Relaxed structures from a DFT study of interstitial N at the Σ9 (221)[1-10] symmetric tilt grain boundary in CsCl-type RuAl

They can include metastable forms and reference structures, such as a clean host or a free molecule. Learned potentials proposed many of the starting structures, and made any amorphous part.

A bicrystal and its third vector (Al72NRu72), relaxed in r2SCAN:
145
Lattice="6.328 6.328 0.0042 -6.328 6.328 0.0041 0.0001 0.016 24.4958" pbc="T T T"
Al 2.109 9.138 0.017
Ru -4.219 7.872 1.265
Ru -0.003 7.874 1.269
Ru 4.221 7.874 1.269
Al -2.111 6.269 1.667
Al 2.109 6.272 1.652
Al 0.002 12.597 1.671
Ru -4.219 4.907 2.184
Ru -0.001 4.906 2.184
Ru 4.219 4.906 2.189
Al -2.111 3.623 2.649
Al 2.109 3.618 2.641
Al 0.002 9.951 2.653
Ru -0.007 2.118 2.938
Ru -2.103 8.446 2.946
Ru 2.109 8.442 2.937
Al -4.219 7.011 3.681
Al -0.003 7.009 3.69
Al 4.221 7.009 3.69
Ru 2.109 5.641 4.138
Ru -2.111 5.636 4.165
Ru 0.001 11.964 4.169
Al 0 4.2 4.644
Al 2.109 10.512 4.642
Al -2.11 10.528 4.652
Ru -2.109 2.818 5.092
Ru 2.109 2.813 5.078
Ru -0.001 9.146 5.096
Al 0.003 1.447 5.559
Al -2.112 7.775 5.567
Al 2.109 7.77 5.553
Ru -4.219 6.312 6.104
Ru -0.005 6.339 6.123
Ru 4.223 6.339 6.123
Al 2.109 4.916 6.579
Al -2.102 4.885 6.665
Al -0.008 11.213 6.669
Ru 0.016 3.516 7.121
Ru -2.126 9.844 7.129
Ru 2.109 9.843 7.13
Al -2.107 2.146 7.584
Al -4.219 8.413 7.553
Al -0.003 8.474 7.588
Ru -0.013 0.695 8.065
Ru -2.096 7.023 8.073
Ru 2.109 7.022 8.058
Al -4.219 5.646 8.533
Al -0.009 5.647 8.565
Al 4.227 5.647 8.57
Ru 2.109 4.172 9.11
Ru -2.082 4.227 9.287
Ru -0.028 10.555 9.291
Al 0.008 2.712 9.577
Al -2.117 9.04 9.586
Al 2.109 9.073 9.576
Ru -4.219 7.717 10.023
Ru -0.011 7.766 10.064
Ru 4.23 7.766 10.064
Al 2.109 6.518 10.529
Al -0.012 0.052 10.571
Al -2.097 6.38 10.58
N 2.109 4.651 11.038
Ru -4.219 4.805 10.971
Ru 0.096 4.768 11.03
Ru 4.122 4.768 11.034
Al -2.115 3.528 12.086
Al 0.005 9.856 12.088
Al -4.219 6.966 12.242
Ru -0.01 2.126 12.259
Al -0.007 6.957 12.273
Al 4.226 6.957 12.273
Ru 2.109 8.45 12.266
Ru -2.099 8.454 12.268
Al 2.109 3.481 12.648
Ru -4.219 4.797 13.501
Ru -0.098 4.81 13.582
Ru 4.316 4.81 13.587
Al 0.025 0.104 13.938
Al -2.135 6.431 13.946
Al 2.109 6.416 13.98
Ru -4.219 7.766 14.454
Ru -0.007 7.78 14.47
Ru 4.226 7.78 14.47
Al 0.023 2.726 14.93
Al -2.132 9.054 14.939
Al 2.109 9.061 14.913
Ru -2.105 4.238 15.198
Ru 2.109 4.263 15.248
Ru -0.005 10.566 15.202
Al -4.219 5.662 15.938
Al 0.009 5.694 15.972
Al 4.209 5.694 15.977
Ru 0.008 0.716 16.441
Ru -2.117 7.044 16.449
Ru 2.109 7.066 16.458
Al -2.102 2.167 16.92
Al 2.109 2.169 16.916
Al -0.008 8.495 16.924
Ru 0.003 3.543 17.366
Ru -2.112 9.871 17.374
Ru 2.109 9.871 17.365
Al -2.107 4.908 17.828
Al 2.109 4.92 17.848
Al -0.002 11.236 17.832
Ru -4.219 6.357 18.382
Ru -0.002 6.363 18.396
Ru 4.221 6.363 18.396
Al 0.001 1.48 18.935
Al -2.11 7.808 18.943
Al 2.109 7.81 18.949
Ru 2.109 2.847 19.402
Ru -2.11 2.851 19.399
Ru 0 9.179 19.403
Al 0.001 4.223 19.847
Al 2.109 10.555 19.847
Al -2.111 10.551 19.855
Ru -2.109 5.667 20.325
Ru 2.109 5.67 20.335
Ru 0 11.995 20.329
Al -4.219 7.04 20.812
Al -0.001 7.045 20.819
Al 4.22 7.045 20.819
Ru 0.003 2.147 21.551
Ru -2.113 8.475 21.56
Ru 2.109 8.479 21.563
Al -2.107 3.653 21.841
Al 2.109 3.654 21.844
Al -0.003 9.981 21.846
Ru -4.219 4.938 22.298
Ru 0 4.938 22.302
Ru 4.219 4.938 22.307
Al -2.109 6.301 22.822
Al 2.109 6.3 22.83
Al -0.001 12.629 22.826
Ru -4.219 7.905 23.231
Ru 0.002 7.907 23.234
Ru 4.217 7.907 23.234
Al 0.001 2.829 24.49
Ru -2.111 4.225 24.492
Ru 2.109 4.227 24.492
Al -4.219 5.734 24.489
Al -0.005 5.736 24.492
Al 4.223 5.736 24.496
Al -2.111 9.157 24.498
Ru 0.001 10.552 24.496

A bicrystal and its third vector (Al24NRu24), relaxed in r2SCAN:
49
Lattice="4.2186 0 0 2.1093 6.328 0.0078 -0.0001 0.03 24.6304" pbc="T T T"
Al 4.219 2.816 0.035
Ru 2.109 1.546 1.261
Al 2.109 6.274 1.66
Ru 4.218 4.903 2.179
Al 2.109 3.62 2.645
Ru 4.218 2.116 2.943
Al 2.109 0.678 3.682
Ru 2.109 5.637 4.148
Al 4.218 4.194 4.647
Ru 2.109 2.812 5.085
Al 4.218 1.445 5.562
Ru 4.218 6.332 6.122
Al 2.109 4.898 6.601
Ru 4.218 3.516 7.138
Al 2.109 2.106 7.576
Ru 4.218 0.679 8.077
Al 4.218 5.655 8.571
Ru 2.109 4.179 9.171
Al 4.218 2.703 9.588
Ru 2.109 1.403 10.079
Al 4.218 0.167 10.58
N 2.109 4.668 11.101
Ru 4.218 4.752 11.061
Al 2.11 0.653 12.334
Ru 4.219 2.128 12.349
Al 2.11 3.517 12.674
Ru 4.219 4.845 13.703
Al 4.219 0.111 14.075
Ru 2.11 1.472 14.56
Al 4.219 2.757 15.041
Ru 2.11 4.278 15.393
Al 4.219 5.722 16.098
Ru 4.219 0.759 16.571
Al 2.11 2.198 17.035
Ru 4.219 3.573 17.5
Al 2.11 4.948 17.973
Ru 2.11 0.069 18.52
Al 4.219 1.513 19.068
Ru 2.11 2.88 19.528
Al 4.219 4.257 19.976
Ru 2.11 5.702 20.46
Al 2.11 0.748 20.945
Ru 4.219 2.182 21.687
Al 2.11 3.689 21.968
Ru 4.219 4.97 22.433
Al 2.109 6.335 22.954
Ru 2.11 1.617 23.359
Ru 2.109 4.24 24.62
Al 4.219 5.756 24.621
